Relaxed structures from a DFT study of an O vacancy holding one H in amorphous In-Ga-Zn oxide (In:Ga:Zn = 1:3:6)

They can include metastable forms and reference structures, such as a clean host or a free molecule. Learned potentials proposed many of the starting structures, and made any amorphous part.

A periodic cell (Ga21HIn7O83Zn42, charge +1), relaxed in HSE06:
154
Lattice="12.4726 0 0 0 12.4726 0 0 0 12.4726" pbc="T T T"
O 2.783 5.785 0.013
Zn 1.827 2.015 0.103
O 12.103 5.846 0.064
O 5.672 11.455 0.073
Zn 9.564 11.911 0.064
O 8.127 0.753 0.26
Ga 2.304 9.306 0.274
Ga 8.698 9.081 0.521
Ga 9.601 6.341 0.606
Zn 5.973 4.497 0.746
Zn 12.08 7.811 0.693
O 11.387 11.25 0.711
O 3.453 0.703 0.806
O 4.455 3.421 1.035
In 9.025 2.354 1.312
Zn 6.868 12.239 1.448
O 1.421 3.357 1.474
Zn 2.999 4.601 1.476
Zn 6.437 7.375 1.511
Zn 11.961 0.493 1.645
O 7.57 3.683 1.619
O 8.428 7.448 1.671
In 12.191 4.732 1.815
Ga 4.402 1.876 1.929
O 9.093 10.302 1.86
Zn 2.31 11.62 1.855
O 10.17 5.324 1.969
O 1.824 9.651 1.984
Ga 10.925 10.327 2.223
O 10.24 1.06 2.319
O 11.443 8.613 2.3
O 6.025 1.247 2.486
O 1.077 0.39 2.647
O 6.043 5.746 2.58
O 5.208 8.401 2.631
O 0.664 6.477 2.663
O 6.693 10.989 2.867
Ga 7.134 4.455 3.204
O 3.399 5.131 3.287
Zn 9.117 6.588 3.314
Ga 5.208 10.068 3.308
In 1.249 2.307 3.4
O 3.613 11.004 3.446
O 3.451 1.958 3.535
O 12.098 3.638 3.529
Zn 4.707 6.745 3.604
Zn 8.177 9.993 3.596
Ga 12.143 7.642 3.659
Zn 2.412 9.152 3.705
O 11.046 11.108 3.857
Zn 1.991 6.124 4.034
Ga 6.532 1.753 4.196
In 9.774 0.274 4.252
O 8.336 1.84 4.373
O 6.043 3.536 4.428
Zn 4.073 3.69 4.366
O 8.331 5.132 4.388
Zn 3.756 0.211 4.451
O 10.768 6.732 4.468
O 8.164 8.296 4.543
O 3.182 7.637 4.614
Zn 11.526 4.932 4.836
O 0.665 8.693 4.811
O 5.657 9.929 5.189
O 8.405 11.309 5.191
Zn 11.923 10.159 5.306
O 5.522 0.749 5.358
O 1.228 2.013 5.4
O 0.784 5.767 5.568
O 5.788 6.836 5.624
Ga 6.687 8.454 5.7
Zn 9.627 7.599 5.774
Zn 6.617 11.662 5.769
O 10.458 1.044 6.019
Zn 9.293 2.603 5.966
In 7.104 5.22 6.033
O 3.432 4.166 6.084
O 3.143 12.045 6.248
Zn 1.311 0.322 6.261
O 10.848 3.911 6.278
Zn 3.98 7.211 6.388
O 10.541 9.173 6.384
Zn 12.258 2.664 6.536
Zn 1.009 7.554 6.507
Zn 4.218 10.464 6.564
Ga 1.88 4.82 6.736
Zn 8.947 10.315 6.745
O 0.242 11.205 6.699
O 8.759 6.306 6.993
H 8.457 3.408 7.148
Zn 4.48 0.718 7.214
O 7.608 8.918 7.252
O 2.553 6.439 7.445
O 4.379 8.805 7.392
Zn 11.198 12.429 7.44
O 6.277 4.185 7.497
Zn 4.476 3.674 7.566
O 5.647 11.637 7.559
O 0.156 1.203 7.728
Zn 9.685 4.63 7.652
O 1.044 3.838 7.997
O 0.309 8.568 7.961
Ga 11.075 9.311 8.208
O 10.065 11.033 8.233
Ga 8.253 7.532 8.338
Zn 1.13 10.59 8.284
O 3.792 2.008 8.39
O 9.804 8.215 9.038
In 1.394 1.853 9.195
Ga 4.177 8.786 9.186
Zn 6.513 4.693 9.345
Zn 3.03 5.786 9.28
Zn 12.304 4.624 9.397
O 10.361 4.746 9.402
O 7.115 6.591 9.36
O 2.494 9.612 9.389
Ga 5.92 11.512 9.365
O 4.448 4.375 9.571
O 1.168 12.135 9.625
Zn 0.975 8.283 9.825
O 7.424 12.414 9.817
O 1.114 6.122 9.924
Zn 9.152 11.597 9.872
O 4.061 7.205 9.986
O 5.58 9.779 9.995
O 11.927 9.788 10.064
Ga 4.218 2.646 10.164
O 12.369 2.879 10.245
O 4.353 12.195 10.164
O 7.709 3.402 10.267
Zn 2.729 11.278 10.404
Zn 10.293 8.948 10.747
O 10.566 0.228 10.821
O 2.605 2.202 10.848
Ga 9.263 4.222 10.771
Zn 7.369 1.586 10.902
Zn 7.184 6.898 11.21
O 5.464 1.894 11.294
Ga 11.301 1.895 11.27
In 12.418 11.543 11.279
O 9.074 10.311 11.486
O 8.707 5.71 11.674
Ga 1.225 6.186 11.745
Ga 4.633 0.352 11.876
Zn 4.195 6.923 11.872
O 1.109 8.124 11.92
Ga 5.586 9.756 11.878
O 10.047 3.021 12.039
O 1.883 11.011 12.147
O 0.118 1.08 12.347
O 6.997 8.655 12.314
O 4.028 8.88 12.315
O 5.866 6.178 12.38
O 10.22 8.013 12.404
